Relaxed structures from a DFT study of a Ge vacancy near the interface of SiO2 on Si0.75Ge0.25(001) strained to Si

They can include metastable forms and reference structures, such as a clean host or a free molecule. Learned potentials proposed many of the starting structures, and made any amorphous part.

A periodic cell (Ge19H6O69Si113, charge -1, net moment 1 μB), relaxed in r2SCAN:
207
Lattice="10.8886 0 0 0 10.8886 0 0.5327 0.1803 30.2467" pbc="T T T"
O 2.817 8.221 0.14
O 8.326 2.737 0.238
Si 1.665 7.13 0.61
Si 3.934 9.342 0.634
Si 1.302 1.28 0.711
Si 4.407 4.126 0.678
Si 9.154 9.12 0.743
Si 7.254 1.599 0.78
Si 9.45 3.788 0.848
Si 7.466 7.398 0.753
Si 2.806 5.43 1.848
Si 5.582 8.217 1.922
Si 2.836 0.053 1.983
Si 8.328 5.539 1.957
Si 0.098 8.224 1.971
Si 5.69 2.786 2.079
Si 8.294 10.864 2.084
Si 0.043 2.595 2.169
Si 4.202 6.796 3.245
Si 4.218 1.417 3.33
Si 1.495 4.071 3.299
Si 1.471 9.57 3.346
Si 7.009 4.176 3.399
Si 9.699 6.82 3.364
Si 6.85 9.562 3.386
Si 9.605 1.285 3.518
Si 2.867 8.18 4.638
Si 2.87 2.773 4.691
Ge 0.129 5.408 4.736
Ge 5.526 5.465 4.727
Si 8.289 8.197 4.676
Si 8.307 2.768 4.766
Ge 0.115 10.829 4.837
Ge 5.505 10.91 4.774
Ge 1.515 1.411 6.131
Si 4.18 4.092 6.131
Ge 1.524 6.836 6.102
Ge 6.94 6.859 6.123
Si 4.149 9.502 6.123
Ge 6.922 1.418 6.154
Si 9.655 4.065 6.163
Si 9.589 9.477 6.165
Si 11.002 2.731 7.533
Si 5.529 2.765 7.513
Si 2.854 5.449 7.511
Si 8.289 5.433 7.486
Si 10.974 8.146 7.493
Si 5.531 8.199 7.508
Si 2.834 10.875 7.496
Si 8.274 10.882 7.517
Si 4.172 1.385 8.83
Si 1.451 9.514 8.827
Si 9.621 1.366 8.873
Si 1.5 4.074 8.864
Si 6.935 4.088 8.853
Si 4.181 6.838 8.873
Si 9.623 6.791 8.851
Si 6.9 9.538 8.876
Si 2.863 2.73 10.227
Si 8.276 2.736 10.229
Ge 5.548 5.435 10.239
Ge 10.977 5.402 10.228
Si 2.808 8.208 10.213
Si 8.276 8.161 10.199
Ge 10.972 10.845 10.242
Ge 5.495 10.913 10.233
Ge 1.511 1.352 11.627
Si 9.63 4.041 11.638
Si 4.205 4.052 11.639
Ge 1.481 6.805 11.622
Si 9.601 9.461 11.618
Si 4.095 9.586 11.622
Ge 6.88 1.412 11.655
Ge 6.921 6.842 11.659
Si 5.452 8.252 12.927
Si 8.215 10.81 12.927
Si 11.013 2.691 12.98
Si 2.889 5.435 12.971
Si 8.296 5.402 12.998
Si 10.938 8.11 13.007
Si 5.516 2.765 13.108
Si 2.81 10.902 13.119
Si 9.599 1.264 14.207
Si 1.54 4.058 14.288
Si 4.197 6.866 14.313
Si 6.822 9.53 14.317
Si 6.921 4.151 14.423
Si 9.557 6.798 14.396
Si 1.418 9.429 14.372
Si 4.154 1.423 14.525
Si 8.347 2.663 15.594
Si 10.724 10.621 15.586
Ge 11.045 5.396 15.655
Ge 5.939 5.974 15.712
Si 7.878 7.918 15.651
Si 3.036 3.06 15.849
Si 2.812 8.127 15.782
Ge 5.575 10.927 15.866
O 0.807 0.638 16.557
Si 10.041 3.633 16.871
Si 4.262 4.779 16.994
Si 9.082 9.533 16.968
Si 7.287 1.226 17.089
Si 1.67 6.511 17.097
Si 4.335 9.324 17.139
O 2.265 2.577 17.261
Si 0.746 2.001 17.422
O 2.964 5.616 17.609
O 8.247 10.848 17.565
H 3.509 10.095 18.121
O 5.03 4.07 18.246
H 9.579 4.099 18.203
O 9.792 8.823 18.269
O 6.939 2.224 18.362
O 0.694 6.863 18.38
O 7.047 7.463 18.811
O 0.332 1.516 18.903
Si 5.685 8.377 18.859
Si 6.377 3.614 19.008
O 7.462 4.847 19.044
Si 10.241 7.479 19.083
Si 8.034 6.335 19.497
O 6.064 9.799 19.605
O 4.693 7.559 19.872
Si 10.916 1.227 20.441
O 5.906 3.256 20.51
O 10.791 7.997 20.537
O 9.316 1.186 20.796
O 0.595 10.633 20.822
O 4.728 0.879 20.919
Si 5.651 10.449 21.031
O 7.938 6.366 21.134
O 0.715 2.442 21.232
O 3.318 3.03 21.176
Si 4.803 2.44 21.365
Si 4.549 7.721 21.475
Si 10.803 9.309 21.479
O 7 10.963 21.749
O 1.596 4.889 21.814
O 3.047 7.247 21.837
O 9.252 9.655 21.817
Si 8.587 0.238 21.902
Si 1.898 3.275 21.928
O 4.854 9.282 21.852
O 5.609 6.784 22.256
Si 7.094 6.197 22.506
Si 2.361 6.036 22.664
O 0.707 9.01 22.848
O 5.299 2.597 22.904
O 7.042 4.636 22.949
O 8.863 0.873 23.356
O 1.892 2.71 23.437
O 3.565 5.249 23.407
O 7.75 7.058 23.71
Si 6.263 3.514 23.825
O 1.386 6.668 23.785
H 2.281 3.213 24.159
Si 0.698 8.083 24.164
O 7.27 2.541 24.624
O 10.089 7.784 24.636
Si 8.145 1.189 24.759
O 5.385 4.288 24.946
Si 4.001 5.106 24.946
Si 8.635 7.266 25.043
O 7.217 10.805 25.186
O 1.479 8.823 25.352
O 2.797 4.235 25.601
O 4.152 6.565 25.599
O 9.336 1.454 25.815
O 8.744 5.833 25.802
O 8.004 8.398 26.023
O 5.472 8.851 25.994
Si 6.912 9.582 26.213
H 2.933 10.697 26.196
O 0.758 2.745 26.41
Si 2.187 9.514 26.632
Si 4.567 7.688 26.689
Si 10.172 2.269 26.921
Si 2.035 3.611 26.884
O 3.229 8.409 27.248
O 9.357 3.633 27.271
Si 8.965 5.209 27.28
O 3.096 2.652 27.629
O 5.242 4.221 27.687
O 1.066 9.971 27.711
O 6.932 10.235 27.695
O 1.622 4.848 27.822
O 5.4 6.895 27.84
O 5.372 1.503 27.967
O 10.162 6.064 27.984
O 10.392 1.233 28.149
O 7.582 5.375 28.086
Si 4.558 2.864 28.282
Si 6.006 5.488 28.383
Si 6.138 0.291 28.742
Si 0.579 5.572 28.82
Si 11.057 10.778 28.793
O 9.942 9.772 29.408
O 1.376 6.784 29.523
O 5.071 10.254 29.534
H 7.716 7.349 29.563
O 7.199 0.994 29.72
O 4.433 3.136 29.871
O 10.943 4.473 29.869
H 2.344 2.436 29.992
O 5.771 5.388 29.984
O 1.054 0.317 30.069

A periodic cell (Ge19H6O69Si113, charge -1, net moment 1 μB), relaxed in r2SCAN:
207
Lattice="10.8886 0 0 0 10.8886 0 0.5327 0.1803 30.2467" pbc="T T T"
O 8.332 2.728 0.24
O 2.829 8.215 0.155
Si 1.681 7.121 0.621
Si 3.95 9.333 0.641
Si 1.3 1.258 0.698
Si 4.391 4.104 0.652
Si 9.155 9.097 0.741
Si 7.26 1.582 0.766
Si 7.458 7.386 0.756
Si 9.451 3.778 0.86
Si 2.81 5.415 1.851
Si 5.584 8.207 1.937
Si 2.84 0.049 1.978
Si 8.319 5.529 1.96
Si 0.097 8.208 1.973
Si 5.678 2.766 2.055
Si 8.294 10.85 2.077
Si 0.048 2.58 2.168
Si 4.212 1.413 3.331
Si 1.487 4.066 3.302
Si 4.197 6.785 3.251
Si 1.463 9.569 3.339
Si 6.988 4.165 3.385
Si 9.689 6.813 3.367
Si 6.847 9.561 3.392
Si 9.599 1.276 3.514
Si 2.855 8.178 4.636
Si 2.86 2.77 4.695
Ge 0.117 5.404 4.74
Ge 5.517 5.455 4.729
Si 8.282 8.195 4.685
Si 8.293 2.763 4.757
Ge 0.106 10.824 4.835
Ge 5.496 10.908 4.779
Ge 1.496 1.413 6.131
Si 4.164 4.094 6.135
Ge 1.508 6.842 6.102
Ge 6.923 6.857 6.123
Si 4.13 9.504 6.124
Ge 6.907 1.424 6.154
Si 9.632 4.065 6.161
Si 9.578 9.484 6.17
Si 10.979 2.734 7.533
Si 5.514 2.77 7.518
Si 8.269 5.436 7.493
Si 2.837 5.458 7.512
Si 5.511 8.198 7.507
Si 10.963 8.156 7.499
Si 2.812 10.88 7.501
Si 8.258 10.892 7.519
Si 4.148 1.394 8.832
Si 9.605 6.803 8.849
Si 1.43 9.526 8.843
Si 9.596 1.378 8.883
Si 1.474 4.087 8.858
Si 6.907 4.098 8.866
Si 4.16 6.843 8.883
Si 6.875 9.547 8.866
Si 8.247 2.749 10.245
Si 2.837 2.75 10.223
Ge 10.956 5.417 10.226
Si 2.791 8.219 10.229
Si 8.249 8.174 10.189
Ge 5.471 10.918 10.228
Ge 5.522 5.445 10.26
Ge 10.942 10.86 10.258
Ge 1.48 1.386 11.624
Si 9.595 4.081 11.64
Ge 1.452 6.818 11.628
Si 9.551 9.479 11.623
Si 4.086 9.597 11.635
Ge 6.838 1.419 11.659
Si 4.164 4.065 11.657
Ge 6.904 6.865 11.661
Si 5.456 8.272 12.948
Si 8.16 10.821 12.947
Si 10.977 2.734 12.973
Si 8.268 5.44 13.018
Si 2.854 5.458 12.994
Si 10.884 8.115 12.996
Si 5.476 2.767 13.12
Si 2.784 10.932 13.102
Si 9.546 1.315 14.177
Si 1.478 4.096 14.311
Si 4.197 6.886 14.319
Si 1.359 9.472 14.309
Si 6.872 4.178 14.412
Si 9.519 6.839 14.439
Si 6.8 9.538 14.386
Si 4.107 1.427 14.549
Si 10.714 10.71 15.531
Si 8.296 2.703 15.578
Ge 10.99 5.431 15.706
Si 2.764 8.19 15.687
Ge 5.909 5.964 15.75
Si 7.903 7.981 15.758
Si 2.969 3.075 15.851
Ge 5.505 10.918 15.921
O 0.843 0.753 16.431
Si 9.963 3.664 16.902
Si 4.198 4.782 16.959
Si 1.684 6.601 17.028
Si 9.123 9.677 16.971
Si 7.221 1.275 17.07
Si 4.186 9.333 17.167
O 2.209 2.649 17.294
Si 0.697 2.041 17.398
O 2.946 5.686 17.562
O 8.23 10.95 17.556
O 5.09 8.15 17.94
H 9.459 4.089 18.23
H 3.42 10.056 18.223
O 6.84 2.256 18.346
O 4.851 4.021 18.251
O 0.855 7.142 18.332
O 9.931 9.11 18.29
O 11.144 1.424 18.826
Si 6.216 3.61 18.996
O 7.218 4.901 19.014
O 9.185 6.715 19.035
Si 10.432 7.764 19.034
Si 5.886 8.027 19.363
Si 7.686 6.368 19.58
O 6.269 9.61 19.749
Si 10.868 1.3 20.393
O 5.808 3.265 20.518
O 10.913 8.161 20.535
O 4.791 0.82 20.823
O 9.279 1.235 20.783
O 0.621 10.781 20.912
O 0.639 2.6 21.057
Si 5.723 10.411 21.069
O 3.263 2.89 21.217
O 7.87 6.245 21.204
Si 4.771 2.359 21.36
Si 4.728 7.726 21.422
Si 10.85 9.433 21.525
O 3.192 7.196 21.592
O 1.672 4.947 21.653
Si 1.832 3.325 21.846
O 9.278 9.717 21.829
O 7.012 11.007 21.83
Si 8.601 0.295 21.925
O 4.874 9.299 21.913
O 5.629 6.798 22.415
Si 2.455 6.074 22.503
Si 7.086 6.129 22.609
O 5.288 2.486 22.895
O 0.715 9.127 22.91
O 6.985 4.573 23.047
O 3.578 5.247 23.332
O 8.9 0.942 23.371
O 1.653 2.833 23.37
O 1.499 6.758 23.608
O 7.826 6.988 23.758
Si 6.193 3.418 23.862
H 2.034 3.325 24.104
Si 0.762 8.092 24.141
O 10.184 7.686 24.637
O 7.203 2.47 24.688
Si 8.155 1.168 24.779
Si 3.943 5.088 24.889
O 5.254 4.16 24.953
Si 8.722 7.212 25.075
O 7.287 10.733 25.168
O 1.537 8.768 25.37
O 2.677 4.298 25.537
O 4.17 6.529 25.563
O 9.329 1.446 25.849
O 8.799 5.78 25.839
O 8.101 8.361 26.045
O 5.55 8.778 25.957
Si 6.977 9.524 26.206
H 2.959 10.675 26.208
O 0.767 2.716 26.418
Si 2.236 9.477 26.644
Si 4.617 7.64 26.654
Si 10.19 2.238 26.949
Si 2.04 3.606 26.854
O 3.303 8.385 27.241
O 9.392 3.599 27.337
Si 9.011 5.177 27.323
O 3.162 2.66 27.517
O 5.341 4.172 27.676
O 1.115 9.918 27.734
O 6.951 10.195 27.683
O 5.444 6.844 27.805
O 1.658 4.796 27.864
O 5.382 1.462 27.965
O 10.212 6.046 28
O 7.639 5.366 28.14
O 10.431 1.182 28.155
Si 4.592 2.843 28.244
Si 6.053 5.456 28.384
Si 6.163 0.256 28.731
Si 0.619 5.55 28.842
Si 11.084 10.724 28.8
O 9.955 9.725 29.401
O 1.416 6.77 29.523
O 5.104 10.226 29.541
H 7.695 7.355 29.566
O 7.229 0.973 29.697
O 4.402 3.136 29.826
H 2.317 2.389 29.938
O 10.964 4.473 29.903
O 5.767 5.372 29.978
O 1.054 0.262 30.096

A periodic cell (Ge19H6O69Si113, charge -2), relaxed in r2SCAN:
207
Lattice="10.8886 0 0 0 10.8886 0 0.5327 0.1803 30.2467" pbc="T T T"
O 2.837 8.222 0.125
O 8.345 2.736 0.228
Si 1.686 7.136 0.614
Si 3.954 9.336 0.64
Si 1.314 1.287 0.71
Si 4.402 4.127 0.657
Si 9.161 9.114 0.748
Si 7.271 1.599 0.774
Si 7.479 7.399 0.773
Si 9.459 3.789 0.857
Si 2.821 5.431 1.849
Si 5.593 8.218 1.935
Si 2.848 0.049 1.975
Si 8.339 5.533 1.967
Si 0.106 8.221 1.97
Si 5.692 2.785 2.055
Si 8.305 10.86 2.081
Si 0.063 2.603 2.168
Si 4.229 1.417 3.324
Si 1.515 4.072 3.305
Si 4.215 6.795 3.251
Si 1.486 9.564 3.344
Si 7.013 4.166 3.393
Si 9.713 6.819 3.368
Si 6.868 9.56 3.393
Si 9.619 1.286 3.513
Si 2.881 8.176 4.637
Si 2.886 2.77 4.688
Ge 0.138 5.401 4.741
Ge 5.535 5.454 4.729
Si 8.308 8.196 4.673
Si 8.315 2.763 4.759
Ge 0.126 10.825 4.833
Ge 5.512 10.904 4.774
Ge 1.531 1.405 6.133
Si 4.194 4.081 6.138
Ge 1.542 6.83 6.108
Ge 6.96 6.854 6.123
Si 4.16 9.491 6.13
Ge 6.937 1.411 6.156
Si 9.662 4.053 6.167
Si 9.606 9.471 6.169
Si 11.009 2.719 7.535
Si 5.541 2.754 7.52
Si 2.869 5.436 7.517
Si 8.3 5.421 7.492
Si 10.991 8.141 7.498
Si 5.543 8.185 7.51
Si 2.845 10.861 7.501
Si 8.288 10.871 7.52
Si 4.184 1.369 8.836
Si 1.467 9.503 8.843
Si 9.632 1.356 8.883
Si 1.512 4.06 8.865
Si 6.948 4.076 8.861
Si 4.199 6.823 8.881
Si 9.641 6.781 8.85
Si 6.915 9.523 8.876
Si 2.873 2.716 10.232
Si 8.287 2.726 10.241
Ge 10.989 5.388 10.229
Si 8.294 8.147 10.199
Si 2.832 8.194 10.223
Ge 5.508 10.892 10.235
Ge 5.557 5.412 10.259
Ge 10.977 10.831 10.262
Ge 1.522 1.347 11.643
Si 9.639 4.04 11.649
Ge 1.503 6.784 11.627
Si 9.604 9.441 11.64
Si 4.129 9.559 11.642
Ge 6.888 1.393 11.664
Si 4.211 4.02 11.664
Ge 6.952 6.823 11.666
Si 5.5 8.226 12.946
Si 8.208 10.787 12.949
Si 11.02 2.697 12.995
Si 2.899 5.412 12.992
Si 8.316 5.394 13.03
Si 10.95 8.079 13.011
Si 5.522 2.729 13.134
Si 2.833 10.886 13.118
Si 9.596 1.261 14.198
Si 1.536 4.059 14.33
Si 4.257 6.82 14.313
Si 1.438 9.411 14.346
Si 6.923 4.132 14.432
Si 9.58 6.799 14.438
Si 6.854 9.492 14.373
Si 4.16 1.382 14.564
Si 10.78 10.654 15.546
Si 8.337 2.643 15.605
Ge 11.052 5.402 15.734
Si 7.972 7.955 15.734
Si 2.866 8.112 15.719
Ge 5.967 5.932 15.755
Si 3.032 3.031 15.867
Ge 5.565 10.849 15.928
O 0.913 0.716 16.427
Si 10.021 3.618 16.898
Si 4.282 4.727 16.964
Si 9.194 9.609 16.965
Si 7.277 1.188 17.096
Si 1.774 6.545 17.067
Si 4.285 9.246 17.227
O 2.269 2.611 17.314
Si 0.755 2.005 17.386
O 3.035 5.625 17.605
O 8.297 10.87 17.575
H 3.397 10.055 18.125
O 4.976 3.981 18.249
H 9.552 4.007 18.248
O 9.976 9.002 18.286
O 6.886 2.13 18.4
O 0.992 7.118 18.394
O 11.187 1.397 18.817
Si 6.3 3.508 19.025
O 6.816 7.308 19.012
O 7.387 4.723 19.082
O 9.361 6.56 19.06
Si 10.528 7.697 19.056
Si 5.505 8.305 19.102
Si 7.867 6.196 19.571
O 6.021 9.813 19.613
Si 10.878 1.316 20.376
O 5.833 3.197 20.54
O 10.939 8.163 20.563
O 9.284 1.263 20.749
O 0.62 10.804 20.923
O 4.64 0.852 20.951
O 0.633 2.632 21.031
Si 5.635 10.476 21.042
O 3.25 3.022 21.201
O 7.973 6.218 21.195
Si 4.641 7.779 21.276
Si 4.719 2.408 21.397
Si 10.838 9.455 21.524
O 3.121 7.262 21.576
O 6.985 0.156 21.714
O 1.613 5.006 21.66
Si 1.801 3.386 21.829
O 9.26 9.745 21.793
Si 8.57 0.321 21.867
O 4.901 9.29 21.898
O 5.61 6.749 22.093
Si 2.413 6.133 22.498
Si 7.044 6.138 22.51
O 5.21 2.546 22.939
O 0.687 9.18 22.929
O 6.94 4.593 22.988
O 8.828 0.97 23.322
O 1.631 2.872 23.348
O 3.557 5.325 23.322
O 1.454 6.796 23.611
O 7.641 7.016 23.735
Si 6.162 3.474 23.86
H 2.019 3.355 24.085
Si 0.673 8.108 24.129
O 10.057 7.688 24.481
Si 8.123 1.211 24.749
O 7.18 2.523 24.673
O 5.254 4.256 24.947
Si 3.918 5.147 24.879
Si 8.616 7.235 25.006
O 7.247 10.785 25.154
O 1.369 8.726 25.433
O 2.669 4.323 25.518
O 4.125 6.591 25.552
O 9.323 1.485 25.793
O 8.75 5.819 25.792
O 8.051 8.4 25.992
O 5.507 8.833 25.967
H 2.865 10.653 26.081
Si 6.942 9.572 26.194
O 0.757 2.744 26.406
Si 2.159 9.488 26.624
Si 4.578 7.686 26.657
Si 2.032 3.634 26.843
Si 10.168 2.272 26.916
O 3.253 8.427 27.223
O 9.362 3.637 27.276
Si 8.989 5.218 27.279
O 3.158 2.692 27.506
O 5.333 4.199 27.663
O 1.099 9.987 27.738
O 6.95 10.235 27.67
O 1.649 4.829 27.843
O 5.405 6.873 27.795
O 10.207 6.069 27.948
O 5.373 1.485 27.964
O 10.384 1.216 28.125
O 7.62 5.416 28.098
Si 4.588 2.87 28.242
Si 6.037 5.489 28.372
Si 6.16 0.282 28.737
Si 0.601 5.576 28.824
Si 11.054 10.779 28.805
O 9.945 9.761 29.402
O 1.404 6.787 29.515
O 5.11 10.236 29.534
H 7.716 7.352 29.584
O 7.227 1 29.697
O 4.409 3.165 29.821
O 10.935 4.492 29.867
H 2.35 2.413 29.954
O 5.77 5.395 29.965
O 1.024 0.335 30.087

A periodic cell (Ge19H6O69Si113, charge -2), relaxed in r2SCAN:
207
Lattice="10.8886 0 0 0 10.8886 0 0.5327 0.1803 30.2467" pbc="T T T"
O 2.839 8.23 0.135
O 8.342 2.743 0.226
Si 1.695 7.139 0.626
Si 3.956 9.342 0.648
Si 1.318 1.275 0.706
Si 4.4 4.116 0.66
Si 9.165 9.108 0.747
Si 7.273 1.6 0.771
Si 7.473 7.402 0.768
Si 9.459 3.785 0.868
Si 2.819 5.428 1.85
Si 5.59 8.22 1.937
Si 2.851 0.057 1.981
Si 8.332 5.537 1.961
Si 0.103 8.222 1.974
Si 5.69 2.781 2.057
Si 8.302 10.859 2.074
Si 0.054 2.584 2.168
Si 4.22 1.428 3.329
Si 1.498 4.072 3.296
Si 4.203 6.802 3.25
Si 1.473 9.577 3.341
Si 7 4.178 3.388
Si 9.697 6.827 3.366
Si 6.857 9.57 3.389
Si 9.601 1.287 3.517
Si 2.862 8.186 4.63
Si 2.869 2.781 4.686
Ge 0.119 5.406 4.732
Ge 5.52 5.464 4.725
Si 8.292 8.207 4.67
Si 8.296 2.775 4.753
Ge 0.109 10.832 4.833
Ge 5.498 10.913 4.772
Ge 1.505 1.425 6.127
Ge 6.911 1.433 6.15
Si 4.167 4.102 6.133
Ge 1.514 6.848 6.096
Ge 6.934 6.872 6.117
Si 4.132 9.51 6.122
Si 9.634 4.072 6.161
Si 9.58 9.489 6.165
Si 10.979 2.74 7.526
Si 5.511 2.776 7.511
Si 8.271 5.441 7.484
Si 2.839 5.46 7.505
Si 5.511 8.205 7.499
Si 10.962 8.159 7.489
Si 2.815 10.883 7.493
Si 8.258 10.894 7.51
Si 4.147 1.398 8.825
Si 9.604 6.808 8.841
Si 1.431 9.528 8.832
Si 9.595 1.385 8.873
Si 1.474 4.091 8.851
Si 6.91 4.104 8.852
Si 4.161 6.852 8.87
Si 6.874 9.552 8.859
Si 2.835 2.752 10.214
Si 8.246 2.756 10.231
Ge 5.517 5.445 10.247
Ge 10.951 5.419 10.218
Si 2.793 8.223 10.215
Si 8.248 8.178 10.18
Ge 5.466 10.918 10.22
Ge 10.935 10.858 10.246
Ge 1.474 1.387 11.614
Ge 6.837 1.426 11.648
Si 4.16 4.065 11.65
Si 9.588 4.085 11.635
Ge 1.454 6.822 11.617
Si 9.546 9.479 11.618
Si 4.083 9.596 11.632
Ge 6.899 6.867 11.651
Si 5.451 8.268 12.943
Si 8.153 10.822 12.937
Si 10.971 2.735 12.963
Si 8.259 5.444 13.014
Si 2.85 5.457 12.984
Si 10.882 8.116 12.985
Si 5.47 2.769 13.11
Si 2.779 10.932 13.094
Si 9.541 1.312 14.168
Si 1.476 4.094 14.302
Si 4.196 6.876 14.314
Si 1.353 9.472 14.3
Si 6.859 4.181 14.404
Si 9.512 6.852 14.428
Si 6.801 9.537 14.378
Si 4.099 1.433 14.539
Si 10.717 10.719 15.524
Si 8.289 2.705 15.561
Ge 10.982 5.435 15.69
Si 2.761 8.186 15.673
Si 2.961 3.075 15.849
Ge 5.902 5.962 15.753
Si 7.922 8.006 15.756
Ge 5.501 10.919 15.906
O 0.855 0.775 16.407
Si 9.953 3.671 16.886
Si 4.187 4.781 16.945
Si 1.678 6.6 17.015
Si 9.135 9.698 16.958
Si 7.217 1.279 17.055
Si 4.18 9.337 17.15
O 2.202 2.66 17.3
Si 0.689 2.054 17.382
O 2.934 5.684 17.559
O 8.229 10.961 17.553
O 5.079 8.158 17.942
H 9.45 4.091 18.218
H 3.41 10.059 18.206
O 6.833 2.262 18.335
O 4.839 4.03 18.252
O 0.85 7.148 18.323
O 9.926 9.122 18.291
O 11.131 1.427 18.81
Si 6.208 3.614 18.983
O 7.213 4.904 19.018
O 9.183 6.721 19.034
Si 10.429 7.772 19.021
Si 5.884 8.03 19.353
Si 7.683 6.373 19.572
O 6.276 9.609 19.751
Si 10.866 1.303 20.375
O 5.808 3.264 20.51
O 10.91 8.164 20.527
O 4.795 0.818 20.825
O 9.28 1.239 20.781
O 0.622 10.786 20.895
O 0.642 2.6 21.045
Si 5.729 10.409 21.067
O 3.264 2.886 21.216
O 7.869 6.257 21.201
Si 4.774 2.36 21.354
Si 4.727 7.726 21.413
Si 10.856 9.438 21.512
O 1.674 4.948 21.641
O 3.189 7.202 21.589
Si 1.832 3.326 21.836
O 9.289 9.725 21.835
O 7.017 11.005 21.832
Si 8.605 0.3 21.925
O 4.878 9.297 21.913
O 5.622 6.793 22.408
Si 2.451 6.077 22.495
Si 7.083 6.134 22.603
O 5.29 2.49 22.89
O 0.734 9.136 22.894
O 6.99 4.575 23.038
O 3.571 5.252 23.329
O 8.902 0.955 23.368
O 1.648 2.841 23.363
O 1.487 6.759 23.595
O 7.811 6.991 23.762
Si 6.195 3.424 23.856
H 2.019 3.337 24.1
Si 0.761 8.101 24.125
O 10.171 7.711 24.602
O 7.202 2.477 24.685
Si 8.16 1.179 24.78
O 5.255 4.171 24.941
Si 3.943 5.099 24.885
Si 8.721 7.224 25.069
O 7.296 10.742 25.167
O 1.532 8.765 25.362
O 2.679 4.312 25.537
O 4.177 6.543 25.55
O 9.335 1.464 25.844
O 8.823 5.796 25.832
O 8.105 8.372 26.043
O 5.557 8.789 25.955
Si 6.983 9.536 26.211
H 2.957 10.675 26.178
O 0.774 2.731 26.414
Si 4.622 7.65 26.649
Si 2.234 9.483 26.632
Si 10.197 2.253 26.95
Si 2.046 3.621 26.859
O 3.304 8.395 27.226
O 9.398 3.615 27.329
Si 9.024 5.195 27.322
O 3.171 2.675 27.514
O 5.35 4.182 27.667
O 1.116 9.936 27.715
O 6.957 10.211 27.683
O 5.444 6.851 27.797
O 1.661 4.812 27.862
O 5.387 1.471 27.96
O 10.223 6.061 27.999
O 10.438 1.195 28.149
O 7.643 5.386 28.12
Si 4.602 2.855 28.246
Si 6.059 5.466 28.383
Si 6.17 0.271 28.74
Si 11.098 10.74 28.801
Si 0.627 5.564 28.852
O 9.974 9.741 29.401
O 1.43 6.784 29.523
O 5.113 10.239 29.543
H 7.702 7.361 29.58
O 7.237 0.998 29.693
O 4.415 3.151 29.823
O 10.969 4.484 29.903
H 2.333 2.418 29.956
O 5.778 5.38 29.973
O 1.089 0.285 30.073
